Relaxed crystal structures

PbHSeBr (C2/m), relaxed in optB86b-vdW:
{"group": "C2/m", "cell": {"a": 11.542, "b": 4.334, "c": 9.123, "beta": 116.64}, "sites": [["Pb", "4i", 0.1776, 0, 0.187], ["H", "4i", 0.0792, 0, 0.6452], ["Se", "4i", 0.1809, 0, 0.5868], ["Br", "4i", 0.4076, 0, 0.1214]]}

SbSeBr (Pnma), relaxed in optB86b-vdW:
{"group": "Pnma", "cell": {"a": 8.348, "b": 4.016, "c": 10.295}, "sites": [["Sb", "4c", 0.1215, 0.25, 0.1352], ["Se", "4c", 0.8217, 0.25, 0.0473], ["Br", "4c", 0.5221, 0.25, 0.8169]]}

TlPbSeBr (P4/mmm), relaxed in optB86b-vdW:
{"group": "P4/mmm", "cell": {"a": 4.455, "c": 6.427}, "sites": [["Pb", "1a", 0, 0, 0], ["Se", "1c", 0.5, 0.5, 0], ["Tl", "1d", 0.5, 0.5, 0.5], ["Br", "1b", 0, 0, 0.5]]}

Pb3Se2Br2 (R-3m), relaxed in optB86b-vdW:
{"group": "R-3m", "cell": {"a": 4.368, "c": 40.32}, "sites": [["Pb", "3a", 0, 0, 0], ["Pb", "6c", 0, 0, 0.4217], ["Se", "6c", 0, 0, 0.2892], ["Br", "6c", 0, 0, 0.1308]]}

NaPbSeBr (P4/nmm), relaxed in optB86b-vdW:
{"group": "P4/nmm", "origin": 2, "cell": {"a": 4.319, "c": 12.216}, "sites": [["Pb", "2c", 0.25, 0.25, 0.1158], ["Se", "2c", 0.25, 0.25, 0.8725], ["Br", "2c", 0.25, 0.25, 0.3822], ["Na", "2c", 0.25, 0.25, 0.6248]]}

LiPbSeBr (P4/nmm), relaxed in optB86b-vdW:
{"group": "P4/nmm", "origin": 2, "cell": {"a": 4.377, "c": 12.076}, "sites": [["Pb", "2c", 0.25, 0.25, 0.109], ["Se", "2c", 0.25, 0.25, 0.8712], ["Br", "2c", 0.25, 0.25, 0.3971], ["Li", "2b", 0.75, 0.25, 0.5]]}

LiPbSeBr (P4/nmm), relaxed in optB86b-vdW:
{"group": "P4/nmm", "origin": 2, "cell": {"a": 4.27, "c": 11.496}, "sites": [["Pb", "2c", 0.25, 0.25, 0.1216], ["Se", "2c", 0.25, 0.25, 0.8566], ["Br", "2c", 0.25, 0.25, 0.3927], ["Li", "2c", 0.25, 0.25, 0.6195]]}

KPb2Se2Br (I4/mmm), relaxed in optB86b-vdW:
{"group": "I4/mmm", "cell": {"a": 4.418, "c": 19.184}, "sites": [["K", "2a", 0, 0, 0], ["Br", "2b", 0, 0, 0.5], ["Se", "4e", 0, 0, 0.1725], ["Pb", "4e", 0, 0, 0.3242]]}

Na2PbSeBr2 (I4/mmm), relaxed in optB86b-vdW:
{"group": "I4/mmm", "cell": {"a": 4.28, "c": 18.213}, "sites": [["Pb", "2a", 0, 0, 0], ["Se", "2b", 0, 0, 0.5], ["Br", "4e", 0, 0, 0.1721], ["Na", "4e", 0, 0, 0.3374]]}
